Relaxed point defects in LiCaN (P42/mmc)

Each is one defect in a periodic cell, named by the atoms that it adds and removes. Nearby atoms may have rearranged, and its site needn't be the most stable one. Unless it was free, the lattice is the bulk crystal's, which may come from another functional.

N in place of one Ca atom (Ca15Li16N17, charge +1), loosely relaxed in r2SCAN:
48
Lattice="0 7.5617 -6.4198 7.5617 0 -6.4198 -7.5617 0 -6.4198" pbc="T T T"
N 1.052 7.537 -16.903
Ca 0.013 3.861 -14.511
Ca -3.885 7.555 -14.399
Li -1.929 5.642 -13.044
N 0.027 2.126 -12.921
N -0.026 5.753 -12.897
N -3.817 5.666 -12.778
Li 1.883 5.696 -12.827
N 3.8 5.708 -12.835
Li -1.835 1.846 -12.695
Li 5.718 5.693 -12.742
Ca 3.793 3.804 -11.251
Ca -0.09 3.922 -11.298
Ca -3.512 7.545 -11.333
Ca -3.755 3.758 -11.249
Ca -0.016 7.547 -11.178
Ca 3.733 7.547 -11.158
Li 1.648 1.975 -10.38
Li -5.847 5.589 -10.144
Li -1.842 1.84 -9.756
N 1.924 0.026 -9.665
N 1.869 3.725 -9.723
N -5.676 3.806 -9.698
Li 5.732 5.722 -9.735
Li -5.722 1.897 -9.586
N -1.918 3.748 -9.637
N 5.648 3.815 -9.642
N 1.822 7.552 -9.559
Li 5.681 1.91 -9.521
Li -1.876 5.647 -9.451
Li 1.826 5.639 -9.539
N -1.941 7.558 -9.524
N -2.068 0.002 -9.381
Ca 0.017 3.659 -8.101
Ca -0.174 0.019 -7.994
Ca 3.739 3.72 -8.044
Ca -3.803 3.814 -8.044
Ca 3.848 0.013 -7.915
N 0.013 5.427 -6.576
Li -5.688 1.911 -6.496
Li -1.925 1.92 -6.55
N -0.023 1.809 -6.432
N 3.805 1.846 -6.383
Li 1.886 1.857 -6.36
Li 1.855 5.66 -6.422
N -3.816 1.878 -6.333
Ca -0.064 3.688 -4.881
Ca -0.005 0 -1.409

N in place of one Ca atom (Ca15Li16N17, charge +3), loosely relaxed in r2SCAN:
48
Lattice="0 7.5617 -6.4198 7.5617 0 -6.4198 -7.5617 0 -6.4198" pbc="T T T"
Ca 0.009 3.982 -14.623
Ca 0.019 7.472 -14.403
N 0.005 5.611 -12.881
Li -1.901 5.63 -12.826
Li 1.908 5.617 -12.802
N -3.791 5.74 -12.842
N 3.8 5.74 -12.826
Li -1.815 1.703 -12.48
Li 1.814 1.682 -12.451
N -0.01 1.533 -11.568
Ca -3.73 7.54 -11.256
Ca 3.729 7.556 -11.262
Ca -3.781 3.824 -11.239
Ca 3.783 3.821 -11.236
Ca -0.001 7.541 -11.178
Ca -0.005 3.977 -11.132
N 0.01 0.515 -10.665
N -1.164 0.044 -10.175
N 1.202 0.07 -10.19
Li -6.01 5.72 -10.183
Li -1.635 1.958 -10.065
Li 1.649 1.971 -10.05
Li 5.979 5.714 -10.125
N -1.933 3.772 -9.66
N 1.927 3.784 -9.662
N -5.716 3.881 -9.714
N 5.718 3.866 -9.7
Li -5.674 1.945 -9.641
Li 5.672 1.931 -9.63
Li -1.933 5.652 -9.458
Li 1.939 5.663 -9.472
Ca -0.004 3.63 -8.069
Ca -3.828 3.794 -8.06
Ca 3.825 3.793 -8.061
Ca 3.883 0.044 -7.916
Ca -3.886 0.056 -7.913
Ca 0.003 7.348 -7.931
N 0.007 5.413 -6.616
N 0.003 1.717 -6.46
N -3.872 1.873 -6.361
Li -1.925 1.889 -6.425
Li 1.926 1.906 -6.424
N 3.872 1.875 -6.371
Li -1.845 5.645 -6.41
Li 1.86 5.628 -6.446
Ca -0.003 3.656 -4.962
N -1.925 0.009 -3.12
N 1.926 0.024 -3.121

N in place of one Ca atom (Ca15Li16N17, charge -1, atomic moments summing to 1.2 μB), loosely relaxed in r2SCAN:
48
Lattice="0 7.5617 -6.4198 7.5617 0 -6.4198 -7.5617 0 -6.4198" pbc="T T T"
Li 1.88 5.727 -16.103
Ca -0.008 3.937 -14.469
N -0.013 2.224 -13
Li 1.916 5.783 -12.95
Li -1.931 5.781 -12.95
N -0.007 5.759 -12.887
N -3.858 5.696 -12.78
N 3.844 5.7 -12.78
Li -1.829 1.918 -12.669
Li 1.809 1.919 -12.674
Li -5.736 5.831 -12.552
Li 5.721 5.824 -12.56
Ca -0.008 3.877 -11.283
Ca -0.007 7.551 -11.297
Ca -3.768 3.839 -11.197
Ca 3.752 3.841 -11.197
Li -1.896 1.845 -9.736
Li 1.882 1.844 -9.738
Li 5.665 5.729 -9.683
Li -5.525 1.944 -9.582
Li 5.511 1.947 -9.583
N -5.652 3.816 -9.63
N -1.878 3.782 -9.603
N 1.863 3.779 -9.602
N 5.636 3.819 -9.629
N -2.15 0.006 -9.407
N 2.134 0.002 -9.41
Li -1.767 5.718 -9.449
Li 1.749 5.717 -9.445
Ca -0.007 0.003 -8.218
Ca -0.007 3.62 -8.083
Ca -3.772 3.816 -7.985
Ca 3.758 3.813 -7.983
Ca -3.908 0.024 -7.933
Ca 3.891 0.026 -7.934
N -0.004 5.944 -7.104
Li -1.929 1.813 -6.536
N -0.007 1.812 -6.492
Li 1.913 1.811 -6.534
N -3.835 1.934 -6.334
N 3.815 1.933 -6.333
N -0.005 5.116 -6.148
Ca -3.747 0.022 -4.732
Ca 3.73 0.024 -4.73
Ca -0.008 3.431 -4.685
N -1.847 0.079 -3.224
N 1.83 0.077 -3.223
Ca -0.009 0.409 -1.701

N in place of one Ca atom (Ca15Li16N17, charge -3), loosely relaxed in r2SCAN:
48
Lattice="0 7.5617 -6.4198 7.5617 0 -6.4198 -7.5617 0 -6.4198" pbc="T T T"
Ca -0.016 4.008 -14.577
N -0.014 2.238 -13.133
Li -1.92 5.791 -12.929
Li 1.903 5.793 -12.944
N -3.829 5.679 -12.781
N 3.811 5.689 -12.772
N -0.008 5.773 -12.817
Li -1.824 1.912 -12.723
Li 1.801 1.911 -12.73
Li -5.773 5.702 -12.736
Li 5.754 5.68 -12.743
Ca -0.006 3.851 -11.345
Ca -3.796 3.816 -11.231
Ca 3.779 3.816 -11.232
Ca -3.772 7.559 -11.095
Ca 3.759 7.56 -11.102
Li 5.937 5.872 -10.073
Li -5.941 5.861 -10.049
Li -1.91 1.836 -9.753
Li 1.896 1.832 -9.746
N -1.913 3.747 -9.711
N 1.896 3.743 -9.709
N -5.675 3.864 -9.707
N 5.661 3.869 -9.721
Li -5.79 1.941 -9.463
Li 5.772 1.944 -9.476
Li -1.749 5.655 -9.441
Li 1.731 5.651 -9.433
N -2.109 0.034 -9.346
N 2.097 0.026 -9.337
Ca -0.011 3.524 -8.172
Ca -0.01 0.007 -8.119
Ca -3.804 3.839 -8.036
Ca 3.795 3.837 -8.036
Ca -3.89 0.017 -7.914
Ca 3.883 0.02 -7.909
N -0.009 5.22 -6.813
Li -1.923 1.84 -6.469
Li 1.908 1.83 -6.478
N -0.004 1.782 -6.422
N -3.841 1.913 -6.336
N 3.821 1.918 -6.336
N -0.012 6.167 -5.695
Ca -0.004 3.787 -4.917
Ca -0.007 0.02 -4.744
N -1.841 0.016 -3.11
N 1.828 0.01 -3.105
Ca -0.008 0.023 -1.292

N in place of one Ca atom (Ca15Li16N17, charge +2, atomic moments summing to 0.3 μB), loosely relaxed in r2SCAN:
48
Lattice="0 7.5617 -6.4198 7.5617 0 -6.4198 -7.5617 0 -6.4198" pbc="T T T"
Ca 0 4.003 -14.644
Ca 0.021 7.489 -14.338
N 0.002 5.635 -12.851
N -3.794 5.736 -12.863
N 3.796 5.737 -12.852
Li -1.904 5.644 -12.794
Li 1.906 5.629 -12.78
Li -1.695 1.76 -12.597
Li 1.696 1.76 -12.594
N 0.003 1.529 -11.363
Ca -3.776 3.805 -11.254
Ca 3.782 3.803 -11.253
Ca -3.787 7.556 -11.275
Ca -0.005 3.942 -11.157
Ca -0.003 7.544 -11.185
N 0.016 0.493 -10.513
Li -1.63 1.936 -10.08
Li 1.644 1.951 -10.087
Li -5.965 5.709 -10.1
Li 5.945 5.707 -10.08
N -1.173 0.002 -10.037
N 1.221 0.022 -10.048
N -5.698 3.868 -9.75
N -1.943 3.762 -9.67
N 1.939 3.774 -9.675
N 5.7 3.861 -9.749
Li -5.726 1.931 -9.586
Li 5.722 1.924 -9.577
N -1.959 7.551 -9.602
Li -1.951 5.639 -9.497
Li 1.953 5.65 -9.51
Ca -0.001 3.634 -8.094
Ca -3.843 3.786 -8.079
Ca 3.839 3.79 -8.08
Ca 0.002 7.371 -8.015
Ca 3.87 0.047 -7.947
Ca -3.872 0.051 -7.944
N 0.003 5.436 -6.664
Li 1.852 5.639 -6.457
N 0.002 1.76 -6.433
N -3.904 1.864 -6.378
Li -1.939 1.897 -6.387
Li 1.941 1.909 -6.385
N 3.906 1.865 -6.382
Li -1.847 5.649 -6.443
Ca -0.002 3.702 -4.969
Ca 3.776 0.004 -4.86
N 1.957 0.001 -3.185

N in place of one Ca atom (Ca15Li16N17, charge -2, atomic moments summing to 0.6 μB), loosely relaxed in r2SCAN:
48
Lattice="0 7.5617 -6.4198 7.5617 0 -6.4198 -7.5617 0 -6.4198" pbc="T T T"
Ca -0.008 3.941 -14.474
N -0.015 2.234 -12.962
Li -1.93 5.79 -12.963
Li 1.915 5.791 -12.958
N -0.006 5.755 -12.887
N -3.846 5.69 -12.787
N 3.834 5.698 -12.785
Li 1.806 1.915 -12.653
Li 5.777 5.74 -12.734
Li -5.792 5.759 -12.735
Li -1.829 1.915 -12.649
Ca -0.009 3.898 -11.259
Ca -0.007 7.545 -11.291
Ca -3.778 3.857 -11.196
Ca 3.762 3.857 -11.197
Li -1.905 1.861 -9.706
Li 1.893 1.858 -9.711
Li -5.706 5.737 -9.715
Li 5.688 5.74 -9.713
Li -5.546 1.949 -9.618
Li 5.532 1.952 -9.62
N -5.64 3.821 -9.597
N -1.89 3.795 -9.591
N 1.875 3.791 -9.592
N 5.625 3.825 -9.6
N -2.137 0.016 -9.376
N 2.123 0.011 -9.382
Li -1.721 5.738 -9.359
Li 1.705 5.736 -9.36
Ca -0.006 0.006 -8.187
Ca -0.007 3.617 -8.066
Ca -3.789 3.81 -7.975
Ca 3.772 3.806 -7.974
Ca -3.934 0.025 -7.925
Ca 3.917 0.026 -7.923
N -0.007 5.981 -7.154
Li -1.931 1.814 -6.512
N -0.007 1.778 -6.485
Li 1.914 1.811 -6.508
N -3.839 1.93 -6.311
N 3.819 1.929 -6.308
N -0.004 5.062 -6.181
Ca -3.773 0.003 -4.73
Ca 3.759 0.005 -4.729
Ca -0.007 3.452 -4.69
N -1.854 0.089 -3.259
N 1.838 0.087 -3.258
Ca -0.01 0.418 -1.693

Li in place of one N atom (Ca16Li17N15, charge +2), loosely relaxed in r2SCAN:
48
Lattice="0 7.5617 -6.4198 7.5617 0 -6.4198 -7.5617 0 -6.4198" pbc="T T T"
Ca 0.003 7.417 -17.527
N -1.888 7.521 -15.999
N 1.89 7.529 -15.994
Ca 0.001 4.251 -14.477
Ca -3.772 7.525 -14.382
Ca 3.776 7.531 -14.376
Li -5.657 5.598 -12.715
Li 5.666 5.614 -12.72
N -3.778 5.67 -12.727
Li -1.899 5.74 -12.713
Li 1.902 5.735 -12.716
N 3.783 5.672 -12.724
N 0.001 5.754 -12.689
Ca -3.732 3.751 -11.212
Ca 3.729 3.751 -11.222
Ca 0.002 3.928 -11.108
Li -5.565 5.636 -9.687
Li 5.571 5.624 -9.71
Li -1.989 5.711 -9.684
Li 1.998 5.709 -9.71
Li -5.404 1.891 -9.613
Li -1.87 1.887 -9.59
Li 1.873 1.892 -9.591
Li 5.352 1.888 -9.643
N -1.885 3.814 -9.576
N 1.895 3.817 -9.582
N -5.729 3.732 -9.525
N 5.744 3.714 -9.534
Ca 0.013 7.096 -8.057
Ca -0.001 0.056 -7.962
Ca 0.003 3.725 -7.964
Ca -3.772 3.81 -7.959
Ca 3.777 3.816 -7.96
Li -5.698 1.895 -6.65
Li 5.699 1.886 -6.645
N -3.826 1.885 -6.39
Li -1.909 1.891 -6.385
N 0.003 1.891 -6.402
Li 1.914 1.89 -6.387
N 3.829 1.896 -6.394
N 0.005 5.59 -6.271
Ca -3.835 0.025 -4.799
Ca 3.83 0.036 -4.794
Ca 0.001 0.068 -4.785
Ca 0.006 3.716 -4.785
N -1.824 0.059 -3.101
N 1.83 0.053 -3.118
Li -0.064 1.898 -2.615

Li in place of one N atom (Ca16Li17N15, charge +4), loosely relaxed in r2SCAN:
48
Lattice="0 7.5617 -6.4198 7.5617 0 -6.4198 -7.5617 0 -6.4198" pbc="T T T"
Ca 0 7.434 -17.437
N -1.849 7.485 -15.926
N 1.863 7.509 -15.93
Ca 0.023 4.353 -14.466
Ca -3.723 7.459 -14.358
Ca 3.732 7.465 -14.346
Li -1.897 5.734 -12.659
Li 1.902 5.742 -12.663
Li -5.656 5.569 -12.613
Li 5.668 5.617 -12.628
N -3.778 5.679 -12.619
N 0.003 5.717 -12.569
N 3.783 5.687 -12.605
Ca -3.588 3.726 -11.211
Ca 3.571 3.726 -11.239
Ca 0.005 3.92 -11.009
Li 5.563 5.55 -9.7
Li -5.549 5.58 -9.696
Li -2.008 5.813 -9.692
Li 2.041 5.799 -9.732
N -1.839 3.878 -9.497
N 1.855 3.881 -9.495
Li -1.892 1.899 -9.429
Li 1.894 1.908 -9.425
N -5.713 3.645 -9.35
N 5.761 3.592 -9.325
Ca 0.049 6.877 -8.064
Ca 0.003 0.036 -7.883
Ca 0.001 3.722 -7.861
Ca -3.714 3.895 -7.927
Ca 3.731 3.894 -7.922
Li -5.431 1.888 -7.687
Li 5.439 1.885 -7.597
N -3.862 1.893 -6.436
Li -1.934 1.885 -6.385
Li 1.934 1.89 -6.394
N 3.853 1.902 -6.429
N 0.001 1.877 -6.276
N 0.009 5.602 -6.111
Ca -4.009 0.068 -4.833
Ca 3.972 0.087 -4.797
Ca 0.007 0.033 -4.725
Ca 0 3.717 -4.695
Li -2.259 1.89 -3.557
Li 2.135 1.911 -3.577
N -1.753 0.206 -2.871
N 1.814 0.182 -2.926
Li -0.161 1.774 -2.759

Li in place of one N atom (Ca16Li17N15, charge -2, atomic moments summing to 0.7 μB), relaxed in r2SCAN:
48
Lattice="0 7.5617 -6.4198 7.5617 0 -6.4198 -7.5617 0 -6.4198" pbc="T T T"
Ca 0.035 7.223 -17.543
N -1.903 7.538 -16.006
N 1.904 7.525 -15.971
Ca -0.034 4.129 -14.57
Li 0.001 1.89 -12.873
Li 1.901 5.72 -12.851
Li -1.889 5.633 -12.835
Li -5.671 5.711 -12.847
N -3.78 5.673 -12.842
N 3.782 5.673 -12.842
N 0.017 5.839 -12.841
Ca -3.78 3.757 -11.258
Ca 3.784 3.759 -11.257
Ca -0.026 4.118 -11.122
Li -1.762 1.896 -9.853
Li 1.763 1.885 -9.847
N -5.653 3.807 -9.68
N 5.656 3.821 -9.716
Li 5.523 5.68 -9.664
N -1.903 7.537 -9.689
N 1.906 7.521 -9.706
N -1.906 3.819 -9.562
N 1.906 3.804 -9.578
Li -5.521 5.666 -9.608
Li -2.039 5.679 -9.625
Li 2.041 5.662 -9.647
Li -5.804 1.886 -9.405
Li 5.807 1.896 -9.41
Ca 0.029 7.214 -8.147
Ca -3.784 0.025 -8.01
Ca 3.782 0.022 -8.011
Ca -0.006 0.069 -8.012
Ca -0.003 3.712 -8.015
Ca -3.773 3.758 -8.009
Ca 3.791 3.756 -8.007
Li -5.411 1.824 -6.418
N -3.628 1.923 -6.425
Li -1.823 1.899 -6.407
N 0.001 1.891 -6.425
Li 1.825 1.881 -6.442
N 3.629 1.857 -6.42
Li 5.413 1.957 -6.41
N -0.015 5.502 -6.423
Li -1.899 5.623 -6.412
Ca -3.787 0.026 -4.835
Ca 3.773 0.024 -4.833
Ca 0.005 0.07 -4.834
Ca 0.008 3.711 -4.831

Li in place of one N atom (Ca16Li17N15, charge -4), relaxed in r2SCAN:
48
Lattice="0 7.5617 -6.4198 7.5617 0 -6.4198 -7.5617 0 -6.4198" pbc="T T T"
Ca -0.01 7.227 -17.547
N -1.909 7.516 -15.935
N 1.932 7.535 -15.947
Ca 0.012 4.118 -14.561
Li 0.001 1.891 -12.848
Li -5.674 5.685 -12.842
N -3.78 5.672 -12.843
Li -1.886 5.658 -12.843
Li 1.902 5.693 -12.842
N 3.782 5.672 -12.843
N 0.013 5.857 -12.842
Ca -3.755 3.737 -11.261
Ca 3.751 3.758 -11.262
Ca 0.009 4.118 -11.123
Li -1.709 1.886 -9.906
Li 1.713 1.899 -9.905
N -5.649 3.828 -9.751
N -1.908 7.513 -9.754
N 5.63 3.81 -9.739
Li -5.524 5.681 -9.671
Li -2.041 5.663 -9.671
N 1.932 7.529 -9.744
Li 2.043 5.679 -9.596
Li 5.527 5.663 -9.597
N -1.93 3.812 -9.523
N 1.91 3.829 -9.513
Li -5.852 1.895 -9.359
Li 5.853 1.883 -9.359
Ca -0.008 7.223 -8.144
Ca -3.805 0.044 -8.006
Ca 3.814 0.023 -8.005
Ca 0.02 0.071 -8.016
Ca -0.018 3.711 -8.015
Ca 3.806 3.736 -8.005
Ca -3.813 3.757 -8.003
Li -5.432 1.882 -6.421
N -3.617 1.91 -6.424
Li -1.821 1.88 -6.426
N 0.001 1.891 -6.424
Li 1.823 1.9 -6.423
N 3.619 1.871 -6.423
Li 5.434 1.899 -6.422
N -0.012 5.485 -6.423
Li -1.9 5.649 -6.423
Ca -3.803 0.046 -4.841
Ca 3.813 0.025 -4.842
Ca 0.02 0.072 -4.833
Ca -0.018 3.71 -4.829

Li in place of one N atom (Ca16Li17N15, charge -1, atomic moments summing to 0.3 μB), relaxed in r2SCAN:
48
Lattice="0 7.5617 -6.4198 7.5617 0 -6.4198 -7.5617 0 -6.4198" pbc="T T T"
Ca 0.002 7.222 -17.527
N -1.896 7.53 -16.012
N 1.911 7.535 -16.01
Ca 0 4.13 -14.583
Li 0 1.889 -12.866
N -3.78 5.672 -12.841
Li -1.895 5.688 -12.838
Li 1.896 5.671 -12.843
N 3.782 5.672 -12.841
Li 5.668 5.674 -12.839
N 0 5.83 -12.841
Ca -3.798 3.76 -11.253
Ca 3.788 3.756 -11.259
Ca 0.003 4.122 -11.107
Li -1.763 1.889 -9.83
Li 1.765 1.893 -9.826
N -5.664 3.815 -9.675
N 5.653 3.811 -9.678
Li 5.515 5.67 -9.65
N -1.896 7.527 -9.68
N 1.911 7.531 -9.677
N -1.908 3.809 -9.591
N 1.897 3.814 -9.589
Li -5.513 5.675 -9.622
Li -2.05 5.668 -9.629
Li 2.051 5.673 -9.646
Li -5.803 1.892 -9.427
Li 5.804 1.888 -9.431
Ca -0.001 7.21 -8.164
Ca -3.765 0.022 -8.011
Ca 3.779 0.025 -8.005
Ca 0.006 0.075 -8.017
Ca -0.007 3.704 -8.014
Ca -3.774 3.756 -8.005
Ca 3.767 3.76 -8.012
Li -5.425 1.888 -6.415
N -3.644 1.884 -6.422
Li -1.831 1.885 -6.418
N 0.001 1.889 -6.425
Li 1.832 1.894 -6.432
N 3.646 1.9 -6.423
Li 5.426 1.893 -6.412
N 0.002 5.512 -6.422
Li 1.897 5.656 -6.424
Ca -3.763 0.023 -4.835
Ca 3.773 0.027 -4.841
Ca 0.009 0.078 -4.831
Ca -0.004 3.704 -4.831

Li in place of one N atom (Ca16Li17N15, charge -3, atomic moments summing to 0.3 μB), loosely relaxed in r2SCAN:
48
Lattice="0 7.5617 -6.4198 7.5617 0 -6.4198 -7.5617 0 -6.4198" pbc="T T T"
Ca 0.015 7.209 -17.526
N 1.957 7.559 -15.979
Ca 0.012 4.138 -14.584
Li 0.006 1.89 -12.852
Li -5.672 5.722 -12.854
Li 1.896 5.693 -12.851
Li -1.89 5.636 -12.831
N -3.779 5.66 -12.843
N 3.781 5.678 -12.842
N 0.006 5.852 -12.831
Ca 3.777 3.762 -11.253
Ca -3.793 3.757 -11.247
Ca 0.009 4.13 -11.111
Li -1.755 1.907 -9.864
Li 1.788 1.905 -9.842
N -5.592 3.768 -9.675
N 5.607 3.783 -9.691
N -1.872 7.507 -9.7
N 1.897 7.519 -9.708
N -1.969 0.015 -9.598
N -1.897 3.821 -9.574
N 1.876 3.836 -9.563
Li -5.64 5.665 -9.623
Li -2.042 5.668 -9.646
Li 2.047 5.674 -9.626
Li 5.645 5.679 -9.644
Li -5.809 1.874 -9.396
Li 5.776 1.875 -9.421
Ca 0.019 7.214 -8.152
Ca -0.005 0.053 -8.052
Ca -3.785 0.024 -8.013
Ca 3.789 0.02 -8.017
Ca -0.013 3.7 -8.016
Ca -3.778 3.762 -8.016
Ca 3.773 3.76 -8.025
Li -5.402 1.852 -6.423
N -3.619 1.913 -6.427
Li -1.819 1.899 -6.405
N 0.001 1.888 -6.425
Li 1.821 1.883 -6.445
N 3.621 1.871 -6.417
Li 5.399 1.931 -6.415
N -0.01 5.487 -6.436
Li -1.897 5.644 -6.414
Ca -3.784 0.022 -4.826
Ca 3.777 0.021 -4.826
Ca 0.008 0.08 -4.832
Ca 0.001 3.726 -4.796

Li in place of one Ca atom (Ca15Li17N16, charge -1), relaxed in r2SCAN:
48
Lattice="0 7.5617 -6.4198 7.5617 0 -6.4198 -7.5617 0 -6.4198" pbc="T T T"
N -1.95 7.56 -16.009
N 1.946 7.558 -16.019
Ca 0.002 3.775 -14.453
Ca 0 7.558 -14.542
Ca -3.779 7.558 -14.444
Ca 3.776 7.558 -14.445
N 0.001 1.947 -12.887
Li -1.891 5.688 -12.879
N 0.003 5.684 -12.861
Li 1.896 5.687 -12.873
Li -1.868 1.828 -12.759
Li 1.871 1.832 -12.758
Li -5.69 5.724 -12.76
N -3.787 5.669 -12.829
N 3.793 5.669 -12.829
Li 5.696 5.725 -12.761
Ca 0.001 3.782 -11.267
Li 0.015 0.007 -11.224
Ca -3.778 3.779 -11.24
Ca 3.784 3.778 -11.241
Ca -3.776 7.559 -11.217
Ca 0 7.558 -11.237
Ca 3.781 7.559 -11.217
Li -1.833 1.866 -9.723
Li 1.837 1.866 -9.727
N -5.67 3.787 -9.654
N -1.888 3.768 -9.653
N 1.892 3.767 -9.655
N 5.674 3.789 -9.653
Li -5.728 5.688 -9.724
Li 5.729 5.69 -9.722
Li -5.689 1.89 -9.603
Li 5.692 1.891 -9.601
Li -1.869 5.665 -9.596
Li 1.871 5.664 -9.599
N -1.878 7.559 -9.617
N 1.878 7.558 -9.62
Ca -3.779 3.776 -8.032
Ca 0.002 3.774 -8.036
Ca 3.781 3.777 -8.03
Ca 0.001 7.556 -7.936
Li -1.892 1.866 -6.457
Li 1.894 1.867 -6.452
N 0.004 5.601 -6.477
N -3.789 1.887 -6.408
N 0.001 1.869 -6.439
N 3.791 1.886 -6.409
Ca 0.002 3.775 -4.847

Ca in place of one N atom (Ca17Li16N15, charge +1), relaxed in r2SCAN:
48
Lattice="0 7.5617 -6.4198 7.5617 0 -6.4198 -7.5617 0 -6.4198" pbc="T T T"
Ca 0.035 7.286 -17.562
N -1.872 7.51 -15.985
N 1.927 7.501 -15.949
Ca -0.12 4.574 -14.519
Li -1.847 1.965 -12.753
N -3.777 5.661 -12.758
N 3.787 5.673 -12.767
Li 1.913 5.82 -12.778
Li -5.652 5.551 -12.739
Li -1.898 5.769 -12.703
N 0.021 5.898 -12.688
Ca -3.676 3.794 -11.236
Ca 3.704 3.807 -11.225
Ca -0.024 4.045 -11.151
Ca -3.907 7.524 -11.246
Ca 3.851 7.548 -11.215
Li -5.319 1.89 -9.899
Li 5.51 5.623 -9.758
Li -1.876 1.888 -9.654
Li 1.879 1.882 -9.67
Li 2.054 5.695 -9.735
N 5.687 3.69 -9.619
N 1.883 3.813 -9.577
Li -5.551 5.592 -9.605
Li -1.995 5.755 -9.62
N -5.84 3.664 -9.456
N -1.926 3.835 -9.537
Ca 0.138 6.827 -8.097
Ca 0.012 0.129 -7.973
Ca -0.002 3.664 -7.984
Ca -3.826 0.01 -7.941
Ca 3.853 0.031 -7.939
Ca 3.858 3.74 -7.946
Ca -3.841 3.76 -7.936
Li -5.709 1.828 -6.411
Li -1.896 1.899 -6.407
N 0.007 1.898 -6.385
Li 1.91 1.886 -6.397
Li -1.899 5.538 -6.366
N -3.78 1.903 -6.261
N 3.793 1.873 -6.274
N -0.005 5.459 -6.29
Ca 0.041 0.087 -4.792
Ca -0.013 3.706 -4.805
Li -2.319 1.874 -3.645
N 1.895 0.052 -3.177
N -1.741 0.135 -3.064
Ca -0.133 1.933 -2.283

Ca in place of one N atom (Ca17Li16N15, charge +3), relaxed in r2SCAN:
48
Lattice="0 7.5617 -6.4198 7.5617 0 -6.4198 -7.5617 0 -6.4198" pbc="T T T"
Ca 0.012 7.362 -17.512
N -1.883 7.509 -15.987
N 1.895 7.516 -15.976
Ca 0.001 4.451 -14.508
Ca -3.776 7.549 -14.367
Li -5.648 5.566 -12.754
N -3.774 5.662 -12.758
N 3.788 5.685 -12.762
Li 1.912 5.769 -12.761
Li 5.666 5.594 -12.734
Li -1.898 5.757 -12.727
N 0.008 5.776 -12.685
Ca -3.72 3.794 -11.21
Ca 3.693 3.82 -11.228
Ca -3.866 7.52 -11.222
Ca 3.846 7.552 -11.207
Ca 0.006 3.982 -11.092
Li 5.15 1.891 -10.013
Li -5.257 1.89 -9.821
Li 1.891 1.891 -9.657
Li -5.535 5.617 -9.652
Li 5.545 5.607 -9.69
Li -2.018 5.738 -9.68
Li 2.028 5.724 -9.663
Li -1.883 1.89 -9.646
N -1.887 3.832 -9.564
N 1.894 3.828 -9.563
N -5.769 3.69 -9.503
N 5.763 3.663 -9.537
Ca 0.012 6.891 -8.088
Ca 3.808 0.021 -7.952
Ca 0.004 0.111 -7.964
Ca 0.005 3.669 -7.964
Ca -3.779 3.787 -7.943
Ca 3.804 3.765 -7.948
Li -5.673 1.892 -6.541
Li 5.682 1.889 -6.439
N -3.802 1.886 -6.26
Li -1.901 1.889 -6.346
N 0.006 1.889 -6.34
Li 1.913 1.891 -6.342
N 3.814 1.892 -6.278
N 0.012 5.568 -6.264
Ca 0.021 0.009 -4.836
Ca 0.018 3.771 -4.834
N -1.793 0.119 -3.121
N 1.795 0.091 -3.08
Ca -0.133 1.89 -2.599

Ca in place of one N atom (Ca17Li16N15, charge +5), loosely relaxed in r2SCAN:
48
Lattice="0 7.5617 -6.4198 7.5617 0 -6.4198 -7.5617 0 -6.4198" pbc="T T T"
Ca 0.009 7.439 -17.482
N -1.836 7.478 -15.939
N 1.853 7.483 -15.928
Ca -0.01 4.735 -14.667
Ca -3.701 7.466 -14.342
Ca 3.726 7.472 -14.335
Li -5.655 5.656 -12.693
Li -1.902 5.69 -12.679
Li 1.903 5.684 -12.695
Li 5.662 5.658 -12.682
N -3.779 5.676 -12.617
N -0.002 5.699 -12.597
N 3.783 5.671 -12.615
Ca 3.61 3.733 -11.23
Ca -3.624 3.75 -11.222
Ca 0.001 7.528 -11.229
Ca 0.011 3.904 -11.064
Li -5.128 1.893 -9.841
Li 5.094 1.888 -9.763
Li -5.472 5.574 -9.771
Li 5.472 5.578 -9.795
Li -2.087 5.768 -9.786
Li 2.093 5.765 -9.775
Li -1.898 1.89 -9.515
Li 1.898 1.891 -9.495
N -1.849 3.86 -9.525
N 1.845 3.862 -9.504
N -5.77 3.635 -9.377
N 5.756 3.641 -9.386
Ca 0.003 6.608 -8.245
Ca -0.003 0.15 -7.903
Ca -0.009 3.635 -7.903
Ca -3.715 3.866 -7.915
Ca 3.718 3.878 -7.913
Li -5.47 1.875 -7.277
Li 5.489 1.897 -7.162
N -3.829 1.884 -6.367
Li 1.916 1.891 -6.274
N 3.816 1.892 -6.339
Li -1.923 1.891 -6.244
N -0.001 1.891 -6.221
N 0.004 5.645 -6.176
Ca -3.943 0.043 -4.802
Ca 3.947 0.036 -4.799
Ca 0.003 3.814 -4.807
N -1.792 0.138 -2.966
N 1.802 0.149 -2.953
Ca -0.018 1.892 -2.801

Ca in place of one N atom (Ca17Li16N15, charge +4, atomic moments summing to 0.3 μB), loosely relaxed in r2SCAN:
48
Lattice="0 7.5617 -6.4198 7.5617 0 -6.4198 -7.5617 0 -6.4198" pbc="T T T"
Ca 0.01 7.402 -17.514
N -1.861 7.494 -15.971
N 1.873 7.5 -15.961
Ca -0.017 4.664 -14.647
Ca -3.747 7.51 -14.353
Ca 3.766 7.522 -14.352
Li -5.655 5.621 -12.709
Li 5.661 5.63 -12.7
N -3.779 5.671 -12.678
Li -1.903 5.721 -12.692
Li 1.905 5.715 -12.719
N 3.783 5.676 -12.679
N 0 5.733 -12.641
Ca -3.693 3.764 -11.216
Ca 3.68 3.764 -11.221
Ca 0.003 3.943 -11.09
Li -5.176 1.891 -9.781
Li 5.157 1.889 -9.81
Li 5.496 5.601 -9.785
Li -2.065 5.744 -9.771
Li 2.068 5.741 -9.766
Li -5.497 5.599 -9.75
Li -1.895 1.889 -9.583
Li 1.896 1.892 -9.574
N -1.874 3.843 -9.552
N -5.776 3.666 -9.456
N 5.759 3.665 -9.478
N 1.868 3.847 -9.545
Ca 0.004 6.672 -8.226
Ca 0 0.141 -7.938
Ca -0.003 3.642 -7.943
Ca -3.753 3.826 -7.926
Ca 3.758 3.825 -7.928
Li -5.614 1.887 -6.787
Li 5.621 1.893 -6.725
N -3.81 1.887 -6.319
Li -1.911 1.89 -6.308
N 0.001 1.893 -6.31
Li 1.912 1.891 -6.319
N 3.809 1.891 -6.315
N 0.004 5.608 -6.219
Ca -3.88 0.015 -4.795
Ca 0.008 0.005 -4.833
Ca 3.873 0.021 -4.79
Ca 0.004 3.775 -4.826
N -1.786 0.116 -3.057
N 1.794 0.115 -3.037
Ca -0.022 1.891 -2.6
